Relaxed crystal structures

CrGa2 (P4/mmm), relaxed in r2SCAN:
{"group": "P4/mmm", "cell": {"a": 4.379, "c": 2.682}, "sites": [["Cr", "1a", 0, 0, 0], ["Ga", "2e", 0, 0.5, 0.5]]}

CrGa2 (C2/c), relaxed in r2SCAN:
{"group": "C2/c", "cell": {"a": 8.363, "b": 4.93, "c": 5.802, "beta": 130.52}, "sites": [["Cr", "4e", 0, 0.1177, 0.25], ["Ga", "8f", 0.1724, 0.3871, 0.7511]]}

LaGaBiSb (C2221), relaxed in r2SCAN:
{"group": "C222_1", "cell": {"a": 4.443, "b": 23.354, "c": 4.483}, "sites": [["La", "4b", 0, 0.1334, 0.25], ["Ga", "4a", 0.148, 0, 0], ["Bi", "4b", 0, 0.7505, 0.25], ["Sb", "4b", 0, 0.4138, 0.25]]}
